Relaxed point defects in Al7Te8Sb2 (C2)

Each is one defect in a periodic cell, named by the atoms that it adds and removes. Nearby atoms may have rearranged, and its site needn't be the most stable one. Unless it was free, the lattice is the bulk crystal's, which may come from another functional.

One Al vacancy (Al27Sb8Te32, charge +1), relaxed in r2SCAN+rVV10:
67
Lattice="14.5217 0 0.0135 -7.1973 -7.3422 10.3636 7.1973 -7.3422 -10.3636" pbc="T T T"
Al 12.435 -7.71 -9.403
Al 18.235 -8.756 -7.747
Al 10.589 -5.047 -7.111
Te 12.104 -7.193 -6.851
Sb 15.828 -8.934 -6.657
Al 10.331 -9.214 -6.276
Te 5.621 -7.934 -6.081
Te 14.416 -4.657 -5.075
Sb 9.413 -3.809 -5.054
Sb 16.891 -10.904 -4.849
Te 8.975 -7.97 -4.315
Al 4.169 -9.062 -4.152
Sb 13.2 -8.928 -3.614
Al 7.885 -10.248 -3.458
Te 2.474 -7.097 -3.451
Al 11.267 -12.203 -3.447
Al 15.143 -2.848 -3.402
Al 3.949 -4.902 -3.305
Al 10.803 -8.707 -2.523
Te 6.389 -5.603 -2.452
Te 5.687 -9.762 -2.063
Te 12.836 -2.609 -2.051
Te 9.699 -10.998 -1.642
Al 13.856 -10.482 -1.568
Te 2.372 -3.579 -1.553
Al 6.538 -3.149 -1.509
Te 1.926 -10.265 -0.934
Al 2.002 -7.631 -0.882
Te 9.092 -3.029 -0.717
Al 6.206 -7.555 -0.636
Te 10.583 -6.891 -0.602
Te 3.276 -13.93 -0.465
Te 6.886 -13.684 -0.498
Te 0.005 -6.291 0.025
Al 8.385 -7.588 0.743
Te 4.001 -6.816 0.687
Te 10.985 -14.146 0.751
Te 12.745 -10.414 0.86
Al 12.597 -7.754 0.911
Te 5.361 -3.01 0.893
Al 0.835 -10.627 1.465
Te 4.937 -10.929 1.631
Te 1.349 -13.289 1.679
Te 12.177 -3.621 1.7
Al 7.912 -3.212 1.719
Te 1.663 -2.457 2.046
Te 8.945 -9.811 2.162
Al 3.746 -8.707 2.524
Te 8.213 -5.675 2.59
Al 10.666 -4.953 3.441
Al 6.71 -10.233 3.492
Te -2.367 -7.159 3.471
Al -0.426 -2.926 3.465
Sb 1.326 -9.043 3.557
Al 10.473 -9.084 4.244
Te 5.558 -7.998 4.38
Sb 5.056 -3.559 4.864
Sb -2.242 -10.829 5.061
Te -0.011 -4.736 5.271
Al 4.204 -9.536 6.084
Te 8.97 -7.886 6.118
Sb -1.352 -8.778 6.92
Te 2.765 -7.311 7.092
Te 6.488 -5.649 7.886
Al -3.809 -8.606 8.005
Al 4.913 -7.476 8.842
Al 1.805 -7.752 9.618

One Al vacancy (Al27Sb8Te32, charge +3), loosely relaxed in r2SCAN+rVV10:
67
Lattice="14.5217 0 0.0135 -7.1973 -7.3422 10.3636 7.1973 -7.3422 -10.3636" pbc="T T T"
Al 8.233 -7.322 -9.797
Al 12.536 -7.649 -9.48
Al 18.196 -8.659 -7.859
Te 12.03 -6.892 -6.969
Sb 15.813 -8.87 -6.729
Al 10.358 -8.91 -6.249
Te 5.481 -7.842 -6.048
Te 14.662 -4.599 -5.278
Sb 16.776 -10.914 -4.943
Sb 9.699 -3.935 -4.509
Te 8.885 -7.823 -4.324
Al 4.084 -9.141 -4.192
Sb 13.187 -8.85 -3.768
Al 7.914 -10.208 -3.625
Al 15.063 -2.77 -3.525
Te 2.38 -7.21 -3.272
Al 3.905 -5.096 -3.072
Al 10.812 -8.623 -2.641
Te 6.304 -5.705 -2.273
Te 5.701 -9.955 -2.215
Te 12.892 -2.457 -2.06
Te 9.663 -10.883 -1.753
Al 13.737 -10.584 -1.838
Te 2.369 -3.49 -1.652
Al 6.649 -3.217 -1.441
Te 1.812 -10.675 -1.14
Al 2.31 -8.159 -0.808
Al 6.396 -7.878 -0.699
Te 10.766 -6.726 -0.742
Te 9.166 -2.956 -0.735
Te 3.372 -14.06 -0.639
Te 7.235 -13.566 -0.079
Te 11.218 -14.146 0.612
Te 12.488 -10.447 0.624
Al 8.588 -7.56 0.615
Al 12.5 -7.832 0.891
Te 5.372 -2.961 0.876
Te 4.298 -8.019 1.034
Al 0.511 -10.182 1.122
Te 0.627 -7.371 1.11
Te 4.865 -10.781 1.569
Te 12.153 -3.584 1.635
Al 7.938 -3.17 1.667
Te 1.578 -2.117 2.036
Te 8.92 -9.799 2.063
Te 0.871 -12.531 2.426
Te 8.206 -5.68 2.459
Al 3.287 -12.05 3.419
Te -2.393 -7.182 3.45
Al 10.625 -4.929 3.369
Al -0.59 -2.754 3.415
Al 6.67 -10.037 3.514
Al 10.397 -9.058 4.11
Sb 0.223 -10.085 4.516
Te 5.593 -7.899 4.461
Sb 4.92 -3.475 4.768
Te 0.186 -4.635 4.969
Sb -2.486 -10.975 5.158
Te 9.025 -7.825 6.017
Al 4.102 -9.089 6.209
Al 3.852 -4.916 6.78
Sb -1.252 -8.949 6.884
Te 2.383 -7.163 6.859
Te 6.285 -5.677 7.601
Al -3.765 -8.539 7.832
Al 2.015 -7.646 9.467
Al 6.173 -7.463 9.559

One Al vacancy (Al27Sb8Te32, charge -1), loosely relaxed in r2SCAN+rVV10:
67
Lattice="14.5217 0 0.0135 -7.1973 -7.3422 10.3636 7.1973 -7.3422 -10.3636" pbc="T T T"
Al 8.298 -7.615 -9.677
Al 12.485 -7.747 -9.512
Te 8.084 -5.695 -7.853
Al 18.162 -8.708 -7.793
Te 12.036 -7.238 -6.926
Al 10.491 -5.089 -6.828
Sb 15.763 -8.946 -6.717
Al 10.372 -9.216 -6.202
Te 5.498 -7.981 -6.014
Te 14.442 -4.588 -5.206
Sb 16.748 -10.961 -4.898
Sb 9.514 -3.569 -4.877
Te 8.928 -7.984 -4.327
Al 4.051 -9.185 -4.121
Sb 13.171 -8.952 -3.638
Te 2.42 -7.176 -3.455
Al 15.098 -2.833 -3.451
Al 7.835 -10.257 -3.447
Al 3.912 -4.984 -3.411
Te 6.356 -5.666 -2.556
Al 10.786 -8.718 -2.541
Te 5.628 -9.835 -2.054
Te 12.906 -2.521 -1.995
Te 2.427 -3.586 -1.685
Al 6.587 -3.206 -1.654
Te 9.66 -10.968 -1.636
Al 13.834 -10.524 -1.593
Te 1.869 -10.347 -0.927
Al 2.063 -7.672 -0.833
Te 9.114 -3.004 -0.783
Al 6.061 -7.548 -0.668
Te 10.512 -6.868 -0.664
Te 3.295 -14.196 -0.643
Te 14.479 -6.306 -0.158
Te 7.264 -13.614 0.112
Al 8.283 -7.585 0.637
Te 11.242 -14.196 0.686
Te 3.964 -6.874 0.716
Al 12.558 -7.67 0.834
Te 5.385 -3.046 0.763
Te 12.765 -10.304 0.877
Al 0.837 -10.574 1.53
Al 7.913 -3.208 1.619
Te 12.093 -3.625 1.688
Te 4.496 -10.698 1.907
Te 8.726 -9.786 2.103
Te 1.611 -2.509 2.086
Te 8.155 -5.673 2.495
Sb 2.408 -9.087 3.168
Te 12.053 -7.207 3.419
Al 10.574 -4.991 3.415
Al -0.608 -2.911 3.482
Al 6.503 -9.992 3.596
Al 10.351 -9.17 4.15
Te 5.636 -7.782 4.57
Sb -2.332 -10.956 4.878
Sb 4.976 -3.667 4.94
Te 0.012 -4.719 5.195
Te 9.027 -7.896 6.086
Al 4.212 -9.171 6.243
Sb -1.24 -8.954 6.668
Te 2.471 -7.225 6.973
Al 3.959 -5.026 6.991
Al -3.62 -8.682 7.789
Te 6.394 -5.66 7.907
Al 2.01 -7.699 9.546
Al 6.236 -7.617 9.709

One Al vacancy (Al27Sb8Te32, charge -3), loosely relaxed in r2SCAN+rVV10:
67
Lattice="14.5217 0 0.0135 -7.1973 -7.3422 10.3636 7.1973 -7.3422 -10.3636" pbc="T T T"
Te 18.627 -6.901 -9.691
Al 12.407 -7.651 -9.615
Al 18.195 -8.632 -7.8
Al 10.33 -5.054 -7.087
Te 11.927 -7.198 -6.985
Sb 15.788 -8.921 -6.721
Al 10.31 -9.252 -6.274
Te 5.526 -7.975 -5.982
Te 14.63 -4.727 -5.288
Sb 9.423 -3.619 -4.986
Sb 16.738 -10.941 -4.873
Te 8.929 -7.998 -4.317
Al 4.076 -9.189 -4.138
Sb 13.167 -8.901 -3.642
Al 15.057 -2.923 -3.49
Al 7.849 -10.267 -3.448
Te 2.453 -7.174 -3.418
Al 3.895 -4.937 -3.43
Al 10.779 -8.731 -2.542
Te 6.337 -5.629 -2.533
Te 13.665 -13.023 -2.314
Te 12.895 -2.524 -2.128
Te 5.636 -9.819 -2.044
Al 13.869 -10.528 -1.651
Te 2.412 -3.577 -1.705
Te 9.662 -10.986 -1.643
Al 6.595 -3.153 -1.635
Te 1.852 -10.254 -0.772
Al 1.949 -7.644 -0.844
Te 9.139 -3.022 -0.802
Al 6.146 -7.555 -0.704
Te 10.516 -6.821 -0.699
Al 14.236 -0.389 -0.201
Te 14.498 -6.207 -0.02
Te 7.463 -13.717 0.396
Al 8.331 -7.532 0.66
Te 3.978 -6.824 0.68
Te 12.633 -10.265 0.759
Al 12.536 -7.647 0.827
Te 5.379 -2.987 0.759
Al 7.91 -3.139 1.589
Te 4.808 -10.985 1.659
Al 0.617 -10.543 1.652
Te 12.087 -3.6 1.71
Te 8.838 -9.766 2.044
Te 1.549 -2.379 2.064
Te 0.84 -13.039 2.167
Al 3.699 -8.723 2.535
Te 8.146 -5.623 2.494
Al 6.634 -10.26 3.447
Te 12.022 -7.172 3.405
Al 10.572 -4.936 3.425
Al -0.53 -2.914 3.465
Sb 1.304 -8.885 3.624
Al 10.394 -9.178 4.148
Te 5.539 -8.001 4.341
Sb -2.292 -10.98 4.846
Sb 4.988 -3.625 4.966
Te -0.097 -4.723 5.256
Te 8.974 -7.961 6.017
Al 4.115 -9.272 6.239
Sb -1.284 -8.959 6.659
Te 2.536 -7.201 7.002
Al 4.102 -5.031 7.061
Al -3.651 -8.613 7.808
Al 2.181 -7.705 9.615
Te -3.938 -6.825 9.62

One Al vacancy (Al27Sb8Te32, charge +2, atomic moments summing to 0.6 μB), loosely relaxed in r2SCAN+rVV10:
67
Lattice="14.5217 0 0.0135 -7.1973 -7.3422 10.3636 7.1973 -7.3422 -10.3636" pbc="T T T"
Al 12.458 -7.735 -9.42
Al 18.182 -8.713 -7.772
Al 10.597 -5.061 -7.108
Te 12.143 -7.188 -6.855
Sb 15.789 -8.929 -6.674
Al 10.404 -9.13 -6.164
Te 5.548 -7.834 -6.074
Te 14.417 -4.674 -5.074
Sb 9.421 -3.837 -5.041
Sb 16.861 -10.897 -4.868
Te 8.987 -7.9 -4.283
Al 4.122 -9.052 -4.157
Sb 13.213 -8.916 -3.594
Al 7.915 -10.196 -3.476
Al 11.262 -12.209 -3.433
Te 2.431 -7.115 -3.415
Al 15.143 -2.851 -3.411
Al 3.912 -4.924 -3.298
Al 10.82 -8.679 -2.49
Te 6.354 -5.649 -2.478
Te 5.678 -9.814 -2.117
Te 12.846 -2.61 -2.044
Te 9.692 -10.975 -1.651
Te 2.367 -3.568 -1.55
Al 13.847 -10.485 -1.55
Al 6.53 -3.199 -1.531
Te 1.915 -10.289 -0.919
Al 2.001 -7.651 -0.84
Al 6.217 -7.603 -0.661
Te 9.081 -3.044 -0.739
Te 10.6 -6.873 -0.57
Te 3.322 -13.941 -0.5
Te 6.932 -13.642 -0.415
Te 0.029 -6.281 0.084
Te 10.999 -14.134 0.727
Al 8.388 -7.606 0.731
Te 4.026 -6.855 0.685
Te 12.725 -10.418 0.876
Al 12.61 -7.749 0.944
Te 5.366 -3.035 0.877
Al 0.803 -10.657 1.471
Te 1.387 -13.347 1.646
Te 4.939 -10.944 1.633
Te 12.133 -3.589 1.679
Al 7.913 -3.231 1.698
Te 8.943 -9.825 2.145
Te 1.661 -2.438 2.173
Al 3.745 -8.731 2.536
Te 8.193 -5.696 2.582
Al 10.631 -4.956 3.429
Al 6.716 -10.245 3.495
Te -2.389 -7.152 3.495
Al -0.591 -2.785 3.456
Sb 1.321 -9.084 3.564
Al 10.447 -9.093 4.235
Te 5.553 -8.013 4.389
Sb 5.078 -3.558 4.88
Sb -2.272 -10.847 5.061
Te 0.233 -4.633 5.068
Al 4.211 -9.556 6.09
Te 8.968 -7.886 6.116
Sb -1.331 -8.817 6.897
Te 2.767 -7.313 7.089
Te 6.497 -5.642 7.864
Al -3.792 -8.617 7.975
Al 4.94 -7.475 8.835
Al 1.807 -7.765 9.606

One Al vacancy (Al27Sb8Te32, charge -2, atomic moments summing to 0.4 μB), loosely relaxed in r2SCAN+rVV10:
67
Lattice="14.5217 0 0.0135 -7.1973 -7.3422 10.3636 7.1973 -7.3422 -10.3636" pbc="T T T"
Al 12.415 -7.662 -9.635
Te 18.51 -6.835 -9.613
Al 18.194 -8.691 -7.749
Al 10.346 -5.071 -7.122
Te 11.93 -7.216 -7.008
Sb 15.772 -8.941 -6.714
Al 10.277 -9.245 -6.324
Te 5.529 -8.003 -5.976
Te 14.451 -4.683 -5.123
Sb 9.509 -3.66 -4.97
Sb 16.736 -10.957 -4.873
Te 8.917 -8.017 -4.342
Al 4.063 -9.197 -4.124
Sb 13.151 -8.913 -3.663
Al 7.834 -10.281 -3.458
Te 2.451 -7.169 -3.431
Al 3.941 -4.963 -3.424
Al 15.154 -2.864 -3.436
Al 10.763 -8.732 -2.56
Te 6.374 -5.675 -2.524
Te 13.678 -12.961 -2.406
Te 5.626 -9.856 -2.044
Te 13.003 -2.377 -2.002
Te 2.492 -3.57 -1.689
Te 9.654 -10.986 -1.638
Al 13.871 -10.462 -1.618
Al 6.623 -3.194 -1.646
Te 1.855 -10.235 -0.762
Al 1.961 -7.622 -0.849
Te 9.165 -3.035 -0.793
Al 6.14 -7.6 -0.69
Te 10.487 -6.85 -0.696
Te 14.474 -6.197 -0.091
Te 7.453 -13.696 0.371
Al 8.323 -7.597 0.681
Te 3.986 -6.82 0.692
Te 5.404 -2.995 0.744
Te 12.65 -10.251 0.777
Al 12.536 -7.628 0.815
Al 7.92 -3.173 1.595
Te 4.84 -10.971 1.674
Al 0.64 -10.549 1.676
Te 12.078 -3.618 1.711
Te 1.52 -2.384 2.02
Te 0.836 -13.064 2.126
Te 8.851 -9.822 2.091
Te 8.147 -5.658 2.494
Al 3.722 -8.714 2.554
Te 12.061 -7.175 3.403
Al 10.566 -4.966 3.431
Al 6.635 -10.249 3.499
Al -0.521 -2.944 3.462
Sb 1.34 -8.912 3.664
Al 10.453 -9.189 4.145
Te 5.564 -7.966 4.363
Sb -2.256 -11.011 4.843
Sb 4.954 -3.629 4.931
Te -0.068 -4.752 5.246
Te 9.045 -7.945 6.011
Al 4.175 -9.246 6.266
Sb -1.219 -8.996 6.64
Te 2.545 -7.221 7.006
Al 4.033 -5.006 7.023
Al -3.57 -8.603 7.802
Al 2.113 -7.726 9.594
Te -3.893 -6.799 9.584
Al 6.492 -7.475 9.942

One Sb vacancy (Al28Sb7Te32, charge +1), loosely relaxed in r2SCAN+rVV10:
67
Lattice="14.5217 0 0.0135 -7.1973 -7.3422 10.3636 7.1973 -7.3422 -10.3636" pbc="T T T"
Al 12.48 -7.75 -9.469
Te 8.146 -5.854 -7.888
Al 18.16 -8.678 -7.787
Te 12 -7.113 -6.893
Sb 15.766 -8.926 -6.691
Al 10.374 -9.127 -6.149
Te 5.492 -7.909 -6.014
Te 14.555 -4.775 -5.177
Sb 16.779 -10.936 -4.873
Te 8.94 -7.916 -4.255
Al 4.072 -9.152 -4.14
Sb 13.204 -8.921 -3.514
Al 15.091 -2.914 -3.491
Al 11.179 -12.27 -3.355
Al 7.85 -10.202 -3.416
Te 2.393 -7.216 -3.379
Al 3.842 -4.997 -3.342
Al 10.786 -8.702 -2.475
Te 6.26 -5.685 -2.417
Te 12.721 -2.529 -2.287
Te 5.607 -9.814 -2.068
Te 9.651 -10.962 -1.594
Te 2.339 -3.59 -1.624
Al 13.845 -10.538 -1.471
Al 6.542 -3.218 -1.544
Al 1.921 -7.68 -0.8
Te 9.106 -3.079 -0.782
Te 1.855 -10.315 -0.582
Al 6.081 -7.616 -0.597
Te 10.486 -6.868 -0.589
Te 14.376 -6.292 -0.206
Te 7.279 -13.723 0.003
Te 11.246 -14.221 0.63
Al 1.062 -0.422 0.589
Al 8.3 -7.605 0.737
Te 3.883 -6.883 0.807
Al 12.522 -7.652 0.927
Te 5.37 -3.046 0.872
Te 12.727 -10.306 1
Te 5.186 -11.033 1.439
Te 12.114 -3.579 1.685
Al 7.928 -3.201 1.652
Al 0.694 -10.668 1.829
Te 8.991 -9.812 2.102
Te 1.633 -2.531 2.146
Al 3.994 -8.902 2.498
Te 8.21 -5.662 2.549
Al 3.381 -12.245 3.032
Al 6.803 -10.343 3.448
Al 10.636 -4.951 3.448
Te -2.376 -7.152 3.498
Al -0.617 -2.856 3.509
Sb 2.182 -10.029 4.1
Al 10.486 -9.146 4.209
Te 5.785 -7.972 4.255
Sb -2.294 -11.006 4.973
Sb 5.02 -3.569 4.976
Te -0.028 -4.65 5.244
Al 4.101 -8.908 6.02
Te 9.021 -7.957 6.089
Sb -1.239 -8.985 6.756
Te 2.419 -7.128 6.906
Al -3.637 -8.727 7.832
Te 6.413 -5.649 7.912
Al 2.043 -7.792 9.508
Al 6.17 -7.704 9.604
Te -3.922 -6.893 9.726

One Sb vacancy (Al28Sb7Te32, charge -1), loosely relaxed in r2SCAN+rVV10:
67
Lattice="14.5217 0 0.0135 -7.1973 -7.3422 10.3636 7.1973 -7.3422 -10.3636" pbc="T T T"
Al 8.331 -7.439 -9.621
Al 12.498 -7.737 -9.502
Al 18.203 -8.685 -7.823
Te 12.09 -7.287 -6.907
Al 10.665 -5.065 -6.845
Sb 15.807 -8.94 -6.74
Al 10.367 -9.2 -6.189
Te 5.55 -7.92 -6.069
Te 14.457 -4.635 -5.158
Sb 9.65 -3.54 -4.951
Sb 16.818 -10.933 -4.913
Te 8.934 -7.927 -4.335
Al 4.115 -9.139 -4.173
Sb 13.162 -8.929 -3.625
Te 2.471 -7.137 -3.527
Al 15.153 -2.851 -3.464
Al 7.861 -10.191 -3.442
Al 3.956 -4.951 -3.416
Al 10.771 -8.689 -2.536
Te 6.32 -5.699 -2.433
Te 5.632 -9.801 -2.074
Te 13.002 -2.41 -1.99
Te 2.438 -3.602 -1.675
Te 9.666 -10.952 -1.632
Al 13.882 -10.484 -1.583
Al 6.6 -3.206 -1.625
Te 1.946 -10.366 -1.038
Al 1.948 -7.708 -0.967
Te 9.143 -3.027 -0.797
Te 3.326 -14.175 -0.668
Te 10.403 -6.882 -0.629
Te 14.267 -6.396 -0.6
Al 5.944 -7.583 -0.534
Te 7.301 -13.657 0.082
Te 11.25 -14.161 0.669
Al 8.208 -7.609 0.733
Al 12.526 -7.683 0.762
Te 3.731 -7.029 0.793
Te 5.412 -3.038 0.784
Te 12.903 -10.288 0.915
Al 1.091 -10.251 1.521
Te 12.14 -3.603 1.649
Al 7.948 -3.216 1.613
Te 4.822 -11.036 1.662
Te 8.838 -9.81 2.121
Te 1.626 -2.397 2.06
Te 1.021 -12.806 2.501
Te 8.183 -5.667 2.558
Al 3.087 -9.389 3.034
Te 12.136 -7.168 3.36
Al 10.634 -4.963 3.394
Al -0.574 -2.858 3.45
Al 6.565 -10.197 3.462
Al 10.465 -9.147 4.14
Te 5.29 -7.983 4.204
Sb -2.229 -10.934 4.895
Sb 4.952 -3.655 4.944
Te 0.038 -4.645 5.189
Te 9.021 -7.908 6.016
Al 4.221 -9.195 6.296
Sb -1.239 -8.922 6.716
Te 2.502 -7.226 6.949
Al 3.956 -5.003 6.997
Al -3.648 -8.68 7.799
Te 6.406 -5.615 7.881
Al 2.051 -7.726 9.522
Al 6.291 -7.5 9.739

One Sb vacancy (Al28Sb7Te32, charge -3), loosely relaxed in r2SCAN+rVV10:
67
Lattice="14.5217 0 0.0135 -7.1973 -7.3422 10.3636 7.1973 -7.3422 -10.3636" pbc="T T T"
Al 8.373 -7.405 -9.632
Al 12.569 -7.686 -9.431
Al 18.196 -8.682 -7.846
Te 8.194 -5.571 -7.74
Te 12.009 -7.126 -6.924
Sb 15.804 -8.91 -6.741
Al 10.395 -9.101 -6.226
Te 5.522 -7.921 -6.061
Te 14.701 -4.699 -5.214
Sb 16.782 -10.925 -4.897
Te 8.964 -7.883 -4.319
Al 4.103 -9.159 -4.177
Sb 13.187 -8.911 -3.645
Al 7.906 -10.185 -3.491
Te 2.486 -7.184 -3.4
Al 3.95 -4.953 -3.393
Al 15.053 -2.892 -3.398
Al 10.809 -8.643 -2.526
Te 6.407 -5.633 -2.546
Te 5.673 -9.809 -2.123
Te 12.972 -2.464 -1.963
Te 2.472 -3.595 -1.66
Te 9.658 -10.867 -1.624
Al 13.838 -10.543 -1.635
Al 6.651 -3.161 -1.639
Te 1.855 -10.365 -0.83
Al 2.023 -7.727 -0.803
Te 9.18 -2.987 -0.843
Te 3.42 -14.162 -0.656
Al 6.184 -7.573 -0.71
Te 10.557 -6.805 -0.617
Te 14.448 -6.293 -0.254
Te 7.525 -13.716 0.467
Te 11.374 -14.218 0.635
Al 8.35 -7.578 0.693
Te 4.046 -6.874 0.688
Te 12.681 -10.35 0.789
Te 5.445 -2.989 0.775
Al 12.583 -7.714 0.86
Te 4.964 -10.982 1.514
Al 0.718 -10.479 1.643
Al 7.988 -3.161 1.57
Te 12.1 -3.631 1.675
Te 8.843 -9.761 2.141
Te 1.625 -2.378 2.06
Al 3.73 -8.831 2.544
Te 8.131 -5.643 2.517
Te 12.083 -7.174 3.445
Al 10.575 -4.977 3.418
Al -0.584 -2.856 3.44
Al 6.575 -10.268 3.508
Sb 1.319 -8.772 3.49
Al 3.446 -12.025 3.618
Al 10.418 -9.15 4.193
Te 5.217 -8.384 4.648
Sb -2.264 -10.94 4.9
Sb 4.917 -3.614 4.969
Te 0.09 -4.649 5.148
Al 2.762 -10.237 5.546
Te 8.998 -7.94 6.083
Sb -1.228 -8.922 6.693
Te 2.399 -7.151 6.959
Al 3.874 -5.028 7.003
Al -3.629 -8.682 7.81
Te 6.363 -5.653 7.829
Al 2.125 -7.661 9.466
Al 6.391 -7.627 9.656

One Sb vacancy (Al28Sb7Te32, charge -2, atomic moments summing to 0.3 μB), loosely relaxed in r2SCAN+rVV10:
67
Lattice="14.5217 0 0.0135 -7.1973 -7.3422 10.3636 7.1973 -7.3422 -10.3636" pbc="T T T"
Al 8.347 -7.405 -9.575
Al 12.526 -7.685 -9.418
Al 18.206 -8.683 -7.835
Te 8.25 -5.517 -7.683
Te 12.044 -7.144 -6.865
Sb 15.816 -8.932 -6.724
Al 10.402 -9.131 -6.189
Te 5.545 -7.934 -6.057
Te 14.646 -4.686 -5.171
Sb 16.804 -10.942 -4.887
Te 8.952 -7.933 -4.295
Al 4.125 -9.169 -4.178
Sb 13.185 -8.92 -3.612
Al 7.895 -10.228 -3.458
Te 2.5 -7.186 -3.441
Al 3.934 -4.942 -3.395
Al 15.047 -2.857 -3.383
Al 10.798 -8.702 -2.505
Te 6.383 -5.632 -2.537
Te 5.658 -9.821 -2.093
Te 12.946 -2.41 -1.987
Te 9.671 -10.954 -1.631
Al 13.848 -10.527 -1.593
Te 2.441 -3.608 -1.648
Al 6.606 -3.169 -1.593
Al 1.949 -7.738 -0.884
Te 1.876 -10.38 -0.793
Te 9.146 -3.009 -0.797
Al 6.167 -7.57 -0.715
Te 3.37 -14.165 -0.63
Te 10.502 -6.85 -0.616
Te 14.337 -6.379 -0.444
Te 7.447 -13.696 0.352
Te 3.967 -6.828 0.591
Te 11.324 -14.19 0.661
Al 8.312 -7.585 0.718
Te 12.682 -10.367 0.836
Al 12.561 -7.723 0.829
Te 5.423 -2.994 0.823
Te 4.926 -10.969 1.566
Al 7.966 -3.199 1.612
Al 0.721 -10.443 1.673
Te 12.123 -3.624 1.668
Te 8.864 -9.78 2.128
Te 1.636 -2.382 2.087
Al 3.74 -8.721 2.448
Te 8.139 -5.671 2.559
Te 12.104 -7.166 3.402
Al 10.599 -4.969 3.412
Al 6.625 -10.267 3.498
Sb 1.342 -8.663 3.474
Al -0.574 -2.874 3.457
Al 3.512 -12.092 3.634
Al 10.44 -9.139 4.182
Te 5.301 -8.261 4.532
Sb -2.256 -10.931 4.912
Sb 4.935 -3.634 4.983
Al 3.093 -9.976 5.235
Te 0.08 -4.672 5.169
Te 9.025 -7.927 6.072
Sb -1.242 -8.915 6.729
Te 2.436 -7.253 6.935
Al 3.908 -5.095 6.988
Al -3.648 -8.69 7.837
Te 6.396 -5.638 7.882
Al 2.111 -7.689 9.473
Al 6.349 -7.602 9.708

One Sb vacancy (Al28Sb7Te32, charge +2, atomic moments summing to 0.5 μB), loosely relaxed in r2SCAN+rVV10:
67
Lattice="14.5217 0 0.0135 -7.1973 -7.3422 10.3636 7.1973 -7.3422 -10.3636" pbc="T T T"
Al 8.383 -7.745 -9.771
Al 12.5 -7.672 -9.45
Te 7.948 -5.823 -7.999
Al 18.177 -8.692 -7.786
Te 11.883 -7.039 -6.888
Sb 15.775 -8.918 -6.71
Al 10.324 -9.128 -6.222
Te 5.512 -7.968 -6.004
Te 14.532 -4.736 -5.155
Sb 16.757 -10.963 -4.904
Te 8.876 -7.935 -4.33
Al 4.06 -9.197 -4.14
Sb 13.143 -8.913 -3.667
Al 10.974 -12.216 -3.452
Al 15.209 -2.907 -3.487
Al 7.796 -10.199 -3.431
Te 2.427 -7.202 -3.431
Al 3.928 -5.024 -3.381
Al 10.74 -8.66 -2.558
Te 6.319 -5.681 -2.423
Te 12.912 -2.535 -2.122
Te 5.578 -9.842 -2.032
Te 2.458 -3.598 -1.657
Te 9.621 -10.91 -1.612
Al 13.795 -10.474 -1.634
Al 6.577 -3.187 -1.584
Al 1.869 -7.734 -0.883
Te 1.816 -10.404 -0.817
Te 9.131 -2.993 -0.816
Te 3.338 -14.183 -0.683
Te 10.436 -6.833 -0.666
Al 6.052 -7.61 -0.6
Te 14.327 -6.304 -0.363
Te 7.363 -13.617 0.219
Te 11.292 -14.2 0.659
Al 8.279 -7.589 0.719
Te 3.81 -6.855 0.72
Te 12.63 -10.327 0.799
Al 12.486 -7.66 0.797
Te 5.409 -2.971 0.835
Te 4.935 -10.915 1.605
Al 0.623 -10.637 1.586
Al 7.964 -3.172 1.61
Te 12.117 -3.598 1.662
Te 8.893 -9.823 2.082
Te 1.631 -2.578 2.073
Te 8.21 -5.634 2.507
Al 3.766 -8.717 2.602
Al 3.109 -12.231 3.083
Te 12.149 -7.179 3.396
Al 10.633 -4.968 3.412
Al 6.711 -10.278 3.516
Al -0.604 -2.896 3.474
Sb 1.784 -9.889 3.88
Al 10.475 -9.141 4.119
Te 5.725 -7.871 4.209
Sb -2.287 -10.992 4.908
Sb 4.956 -3.591 4.891
Te 0.015 -4.68 5.222
Te 9.063 -7.94 6.04
Sb -1.208 -8.976 6.685
Al 4.922 -7.973 6.687
Te 2.442 -7.228 6.876
Al -3.589 -8.692 7.795
Te 6.3 -5.751 7.796
Al 2.047 -7.705 9.541
Al 6.26 -7.678 9.721

One Te vacancy (Al28Sb8Te31, charge +2), relaxed in r2SCAN+rVV10:
67
Lattice="14.5217 0 0.0135 -7.1973 -7.3422 10.3636 7.1973 -7.3422 -10.3636" pbc="T T T"
Al 8.305 -7.579 -9.699
Al 12.514 -7.72 -9.49
Te 8.162 -5.648 -7.861
Al 18.187 -8.695 -7.847
Al 10.587 -4.96 -6.957
Te 12.046 -7.174 -6.914
Sb 15.794 -8.91 -6.729
Al 10.361 -9.134 -6.22
Te 5.544 -7.886 -6.104
Te 14.643 -4.643 -5.243
Sb 16.753 -10.933 -4.895
Sb 9.556 -3.607 -4.892
Al 4.078 -9.139 -4.317
Te 8.908 -7.902 -4.329
Sb 13.169 -8.902 -3.666
Al 7.855 -10.177 -3.493
Te 16.929 -7.154 -3.483
Al 15.136 -2.855 -3.451
Al 3.924 -4.939 -3.402
Al 10.77 -8.711 -2.579
Te 6.359 -5.629 -2.526
Te 5.509 -9.744 -2.057
Te 12.914 -2.494 -2.07
Al 13.819 -10.509 -1.659
Te 9.593 -10.922 -1.641
Te 2.389 -3.641 -1.646
Al 6.587 -3.159 -1.602
Al 3.083 -8.301 -1.275
Te 1.835 -10.526 -0.788
Te 9.131 -3.018 -0.803
Al 6.15 -7.486 -0.663
Te 10.582 -6.797 -0.69
Te 3.322 -14.197 -0.635
Te 7.303 -13.626 0.088
Te 11.246 -14.199 0.634
Al 8.338 -7.486 0.668
Te 3.9 -6.807 0.68
Te 12.684 -10.509 0.793
Te 5.406 -3.022 0.81
Al 11.415 -8.285 1.258
Al 7.946 -3.165 1.607
Te 4.915 -10.91 1.659
Al 0.698 -10.501 1.667
Te 12.115 -3.635 1.659
Te 9.006 -9.726 2.079
Te 1.623 -2.475 2.076
Te 8.17 -5.634 2.528
Al 3.733 -8.698 2.588
Al 10.599 -4.945 3.424
Al -0.606 -2.857 3.444
Al 6.66 -10.173 3.511
Te -2.406 -7.16 3.468
Sb 1.342 -8.916 3.69
Al 10.452 -9.131 4.325
Te 5.594 -7.902 4.352
Sb -2.245 -10.95 4.91
Sb 4.95 -3.604 4.922
Te -0.117 -4.634 5.247
Te 8.994 -7.878 6.12
Al 4.149 -9.141 6.246
Sb -1.274 -8.911 6.731
Te 2.465 -7.175 6.936
Al 3.929 -4.965 6.975
Te 6.372 -5.644 7.832
Al -3.658 -8.707 7.859
Al 2.029 -7.718 9.515
Al 6.247 -7.581 9.672
